Relaxed structures from a DFT study of the reaction SiH4(g) → SiH3* + H* (dissociative adsorption) at the two atoms of one dimer (bare Si and bare Si) on clean Si(001)-2×1, with one P atom just under the site

They can include metastable forms and reference structures, such as a clean host or a free molecule. Learned potentials proposed many of the starting structures, and made any amorphous part.

A slab (H36PSi112, net moment 1 μB), relaxed in r2SCAN+rVV10 with the first 64 atoms held:
149
Lattice="15.3748 0 0 0 15.3748 0 0 0 25" pbc="T T F"
H 1.922 0.789 6
H 5.766 0.789 6
H 9.609 0.789 6
H 13.453 0.789 6
H 1.922 3.055 6
H 5.766 3.055 6
H 9.609 3.055 6
H 13.453 3.055 6
H 1.922 4.633 6
H 5.766 4.633 6
H 9.609 4.633 6
H 13.453 4.633 6
H 1.922 6.899 6
H 5.766 6.899 6
H 9.609 6.899 6
H 13.453 6.899 6
H 1.922 8.476 6
H 5.766 8.476 6
H 9.609 8.476 6
H 13.453 8.476 6
H 1.922 10.742 6
H 5.766 10.742 6
H 9.609 10.742 6
H 13.453 10.742 6
H 1.922 12.32 6
H 5.766 12.32 6
H 9.609 12.32 6
H 13.453 12.32 6
H 1.922 14.586 6
H 5.766 14.586 6
H 9.609 14.586 6
H 13.453 14.586 6
Si 1.922 1.922 6.968
Si 5.766 1.922 6.968
Si 9.609 1.922 6.968
Si 13.453 1.922 6.968
Si 1.922 5.766 6.968
Si 5.766 5.766 6.968
Si 9.609 5.766 6.968
Si 13.453 5.766 6.968
Si 1.922 9.609 6.968
Si 5.766 9.609 6.968
Si 9.609 9.609 6.968
Si 13.453 9.609 6.968
Si 1.922 13.453 6.968
Si 5.766 13.453 6.968
Si 9.609 13.453 6.968
Si 13.453 13.453 6.968
Si 0 1.922 8.327
Si 3.844 1.922 8.327
Si 7.687 1.922 8.327
Si 11.531 1.922 8.327
Si 0 5.766 8.327
Si 3.844 5.766 8.327
Si 7.687 5.766 8.327
Si 11.531 5.766 8.327
Si 0 9.609 8.327
Si 3.844 9.609 8.327
Si 7.687 9.609 8.327
Si 11.531 9.609 8.327
Si 0 13.453 8.327
Si 3.844 13.453 8.327
Si 7.687 13.453 8.327
Si 11.531 13.453 8.327
Si 3.903 0 9.682
Si 7.672 -0.001 9.683
Si 11.587 0.001 9.689
Si 15.355 0 9.688
Si 3.863 3.847 9.685
Si 7.629 3.841 9.669
Si 11.56 3.844 9.678
Si 15.323 3.844 9.68
Si 3.898 7.685 9.68
Si 7.67 7.691 9.672
Si 11.586 7.685 9.689
Si 15.357 7.686 9.687
Si 3.856 11.533 9.686
Si 7.634 11.531 9.691
Si 11.542 11.529 9.692
Si 15.307 11.531 9.686
Si 1.949 0.002 10.945
Si 1.9 3.846 10.947
Si 9.583 3.809 10.917
Si 1.95 7.689 10.949
Si 9.618 7.701 10.947
Si 1.888 11.535 10.946
Si 9.582 11.53 10.971
Si 9.631 15.365 10.952
Si 13.477 -0.001 11.148
Si 5.753 3.831 11.131
Si 13.437 3.837 11.133
Si 5.798 7.711 11.122
Si 13.478 7.688 11.144
Si 5.736 11.545 11.136
Si 5.794 15.371 11.132
Si 13.419 11.528 11.15
Si 9.621 5.741 12.197
Si 1.925 1.925 12.27
Si 9.605 1.911 12.262
Si 1.953 5.766 12.275
Si 1.913 9.612 12.271
Si 9.601 9.604 12.302
Si 1.92 13.456 12.274
Si 9.615 13.454 12.29
Si 5.771 1.914 12.537
Si 5.789 5.777 12.504
Si 13.463 5.756 12.533
Si 5.744 9.621 12.534
Si 13.453 1.926 12.554
Si 13.44 9.604 12.562
Si 5.769 13.463 12.552
Si 13.446 13.451 12.558
P 7.844 5.717 13.659
Si 11.396 5.837 13.739
Si 3.75 1.809 13.792
Si 11.404 1.819 13.778
Si 0.113 2.029 13.805
Si 7.791 2.07 13.78
Si 0.124 5.66 13.803
Si 3.784 5.884 13.821
Si 3.73 9.508 13.796
Si 11.411 9.49 13.825
Si 0.1 9.713 13.807
Si 7.754 9.727 13.789
Si 0.103 13.348 13.805
Si 7.795 13.382 13.806
Si 3.741 13.566 13.8
Si 11.424 13.555 13.818
Si 8.679 0.048 14.531
Si 2.905 3.845 14.524
Si 0.995 7.69 14.538
Si 8.659 7.698 14.465
Si 2.859 11.539 14.531
Si 10.552 11.526 14.55
Si 0.991 15.373 14.535
Si 10.583 3.837 14.637
Si 8.238 3.95 15.224
Si 10.866 7.614 15.237
Si 8.322 11.539 15.239
Si 3.217 0.004 15.26
Si 10.9 0.021 15.25
Si 0.681 3.846 15.253
Si 3.224 7.7 15.268
Si 0.638 11.532 15.255
H 13.241 5.133 16.226
H 13.211 2.651 16.317
H 11.157 3.913 16.365
Si 12.652 3.919 16.818
H 12.573 3.975 18.294

A slab (H36PSi112, net moment 1 μB), relaxed in r2SCAN+rVV10 with the first 64 atoms held:
149
Lattice="15.3748 0 0 0 15.3748 0 0 0 25" pbc="T T F"
H 1.922 0.789 6
H 5.766 0.789 6
H 9.609 0.789 6
H 13.453 0.789 6
H 1.922 3.055 6
H 5.766 3.055 6
H 9.609 3.055 6
H 13.453 3.055 6
H 1.922 4.633 6
H 5.766 4.633 6
H 9.609 4.633 6
H 13.453 4.633 6
H 1.922 6.899 6
H 5.766 6.899 6
H 9.609 6.899 6
H 13.453 6.899 6
H 1.922 8.476 6
H 5.766 8.476 6
H 9.609 8.476 6
H 13.453 8.476 6
H 1.922 10.742 6
H 5.766 10.742 6
H 9.609 10.742 6
H 13.453 10.742 6
H 1.922 12.32 6
H 5.766 12.32 6
H 9.609 12.32 6
H 13.453 12.32 6
H 1.922 14.586 6
H 5.766 14.586 6
H 9.609 14.586 6
H 13.453 14.586 6
Si 1.922 1.922 6.968
Si 5.766 1.922 6.968
Si 9.609 1.922 6.968
Si 13.453 1.922 6.968
Si 1.922 5.766 6.968
Si 5.766 5.766 6.968
Si 9.609 5.766 6.968
Si 13.453 5.766 6.968
Si 1.922 9.609 6.968
Si 5.766 9.609 6.968
Si 9.609 9.609 6.968
Si 13.453 9.609 6.968
Si 1.922 13.453 6.968
Si 5.766 13.453 6.968
Si 9.609 13.453 6.968
Si 13.453 13.453 6.968
Si 0 1.922 8.327
Si 3.844 1.922 8.327
Si 7.687 1.922 8.327
Si 11.531 1.922 8.327
Si 0 5.766 8.327
Si 3.844 5.766 8.327
Si 7.687 5.766 8.327
Si 11.531 5.766 8.327
Si 0 9.609 8.327
Si 3.844 9.609 8.327
Si 7.687 9.609 8.327
Si 11.531 9.609 8.327
Si 0 13.453 8.327
Si 3.844 13.453 8.327
Si 7.687 13.453 8.327
Si 11.531 13.453 8.327
Si 3.907 -0.001 9.681
Si 7.676 -0.001 9.687
Si 11.582 0 9.693
Si 15.351 0 9.689
Si 3.865 3.847 9.687
Si 7.641 3.842 9.678
Si 11.559 3.843 9.684
Si 15.317 3.845 9.685
Si 3.9 7.687 9.675
Si 7.669 7.691 9.668
Si 11.59 7.685 9.684
Si 15.356 7.686 9.685
Si 3.856 11.532 9.685
Si 7.627 11.531 9.684
Si 11.543 11.53 9.688
Si 15.305 11.531 9.683
Si 1.951 0.002 10.937
Si 1.899 3.847 10.946
Si 9.594 3.81 10.942
Si 1.953 7.689 10.94
Si 9.622 7.694 10.934
Si 1.885 11.534 10.941
Si 9.578 11.528 10.951
Si 9.631 15.368 10.968
Si 5.757 3.828 11.132
Si 13.433 3.839 11.146
Si 5.796 7.71 11.116
Si 13.479 7.685 11.143
Si 5.736 11.542 11.136
Si 13.42 11.528 11.147
Si 5.795 15.373 11.135
Si 13.473 0.003 11.152
Si 9.673 5.751 12.211
Si 1.927 1.921 12.267
Si 9.622 1.911 12.299
Si 1.958 5.771 12.272
Si 1.914 9.611 12.265
Si 9.597 9.604 12.267
Si 9.598 13.441 12.285
Si 1.918 13.457 12.268
Si 5.775 1.913 12.545
Si 5.793 5.781 12.499
Si 13.454 5.763 12.548
Si 5.751 9.618 12.535
Si 13.445 1.926 12.567
Si 13.438 9.602 12.554
Si 5.769 13.457 12.553
Si 13.444 13.451 12.556
P 7.864 5.716 13.628
Si 3.749 1.81 13.792
Si 11.413 1.854 13.817
Si 0.113 2.03 13.801
Si 7.79 2.061 13.798
Si 0.125 5.659 13.801
Si 11.411 5.843 13.792
Si 3.786 5.879 13.821
Si 3.732 9.508 13.794
Si 11.4 9.488 13.798
Si 0.1 9.71 13.805
Si 7.777 9.716 13.773
Si 0.102 13.35 13.803
Si 7.789 13.357 13.816
Si 11.416 13.547 13.812
Si 3.739 13.567 13.797
Si 0.998 0.001 14.536
Si 8.661 0.031 14.539
Si 2.887 3.843 14.532
Si 1.003 7.687 14.54
Si 2.854 11.54 14.53
Si 10.528 11.519 14.524
Si 8.624 7.676 14.564
Si 10.627 3.859 14.72
Si 10.879 0.007 15.222
Si 8.278 3.967 15.195
Si 3.225 0.003 15.262
Si 0.664 3.844 15.254
Si 3.235 7.699 15.268
Si 10.89 7.657 15.257
Si 0.633 11.531 15.253
Si 8.308 11.514 15.253
H 7.649 7.25 16.044
Si 7.952 7.157 17.561
H 9.038 6.185 17.76
H 8.324 8.537 17.933
H 6.66 6.738 18.146

A slab (H36PSi112, net moment 1 μB), relaxed in r2SCAN+rVV10 with the first 64 atoms held:
149
Lattice="15.3748 0 0 0 15.3748 0 0 0 25" pbc="T T F"
H 1.922 0.789 6
H 5.766 0.789 6
H 9.609 0.789 6
H 13.453 0.789 6
H 1.922 3.055 6
H 5.766 3.055 6
H 9.609 3.055 6
H 13.453 3.055 6
H 1.922 4.633 6
H 5.766 4.633 6
H 9.609 4.633 6
H 13.453 4.633 6
H 1.922 6.899 6
H 5.766 6.899 6
H 9.609 6.899 6
H 13.453 6.899 6
H 1.922 8.476 6
H 5.766 8.476 6
H 9.609 8.476 6
H 13.453 8.476 6
H 1.922 10.742 6
H 5.766 10.742 6
H 9.609 10.742 6
H 13.453 10.742 6
H 1.922 12.32 6
H 5.766 12.32 6
H 9.609 12.32 6
H 13.453 12.32 6
H 1.922 14.586 6
H 5.766 14.586 6
H 9.609 14.586 6
H 13.453 14.586 6
Si 1.922 1.922 6.968
Si 5.766 1.922 6.968
Si 9.609 1.922 6.968
Si 13.453 1.922 6.968
Si 1.922 5.766 6.968
Si 5.766 5.766 6.968
Si 9.609 5.766 6.968
Si 13.453 5.766 6.968
Si 1.922 9.609 6.968
Si 5.766 9.609 6.968
Si 9.609 9.609 6.968
Si 13.453 9.609 6.968
Si 1.922 13.453 6.968
Si 5.766 13.453 6.968
Si 9.609 13.453 6.968
Si 13.453 13.453 6.968
Si 0 1.922 8.327
Si 3.844 1.922 8.327
Si 7.687 1.922 8.327
Si 11.531 1.922 8.327
Si 0 5.766 8.327
Si 3.844 5.766 8.327
Si 7.687 5.766 8.327
Si 11.531 5.766 8.327
Si 0 9.609 8.327
Si 3.844 9.609 8.327
Si 7.687 9.609 8.327
Si 11.531 9.609 8.327
Si 0 13.453 8.327
Si 3.844 13.453 8.327
Si 7.687 13.453 8.327
Si 11.531 13.453 8.327
Si 3.907 0 9.681
Si 7.675 0 9.687
Si 11.586 -0.001 9.688
Si 15.356 0 9.686
Si 3.866 3.848 9.687
Si 7.636 3.841 9.678
Si 11.554 3.843 9.681
Si 15.319 3.844 9.681
Si 3.902 7.686 9.678
Si 7.672 7.689 9.676
Si 11.584 7.686 9.687
Si 15.358 7.687 9.684
Si 3.855 11.533 9.685
Si 7.628 11.531 9.686
Si 11.54 11.53 9.688
Si 15.305 11.53 9.683
Si 1.953 0 10.938
Si 1.899 3.847 10.944
Si 9.588 3.806 10.94
Si 1.954 7.691 10.941
Si 1.885 11.534 10.942
Si 9.623 7.695 10.953
Si 9.577 11.532 10.958
Si 9.634 15.364 10.96
Si 5.794 0 11.136
Si 5.756 3.832 11.138
Si 13.431 3.834 11.133
Si 5.798 7.708 11.125
Si 13.479 7.689 11.136
Si 5.733 11.545 11.136
Si 13.417 11.529 11.143
Si 13.477 15.371 11.143
Si 9.65 5.739 12.222
Si 1.927 1.922 12.266
Si 9.618 1.905 12.29
Si 1.954 5.771 12.269
Si 1.914 9.611 12.268
Si 9.597 9.61 12.286
Si 9.604 13.447 12.286
Si 1.919 13.456 12.27
Si 5.769 1.915 12.548
Si 13.452 1.92 12.55
Si 5.788 5.781 12.514
Si 13.462 5.759 12.524
Si 5.742 9.621 12.536
Si 13.437 9.606 12.55
Si 13.445 13.449 12.552
Si 5.768 13.461 12.554
P 7.852 5.727 13.663
Si 3.742 1.812 13.8
Si 11.431 1.806 13.811
Si 0.11 2.026 13.795
Si 7.791 2.057 13.792
Si 0.115 5.654 13.788
Si 11.431 5.844 13.774
Si 3.774 5.875 13.828
Si 3.727 9.505 13.803
Si 11.409 9.499 13.806
Si 0.093 9.717 13.8
Si 7.753 9.748 13.788
Si 0.1 13.345 13.802
Si 7.793 13.374 13.81
Si 3.737 13.564 13.801
Si 11.421 13.551 13.807
Si 8.684 7.722 14.404
Si 8.679 0.035 14.526
Si 2.866 3.842 14.536
Si 10.575 3.835 14.53
Si 0.976 7.686 14.524
Si 2.852 11.537 14.538
Si 10.538 11.529 14.52
Si 0.989 15.371 14.535
Si 8.301 3.946 15.2
Si 10.863 7.647 15.234
Si 3.214 0.001 15.262
Si 0.637 3.844 15.251
Si 3.198 7.694 15.26
Si 0.626 11.529 15.257
Si 8.319 11.541 15.258
Si 10.896 15.369 15.258
H 6.362 6.995 16.191
H 5.824 9.347 16.399
Si 6.363 8.164 17.113
H 7.764 8.444 17.518
H 5.538 7.852 18.302
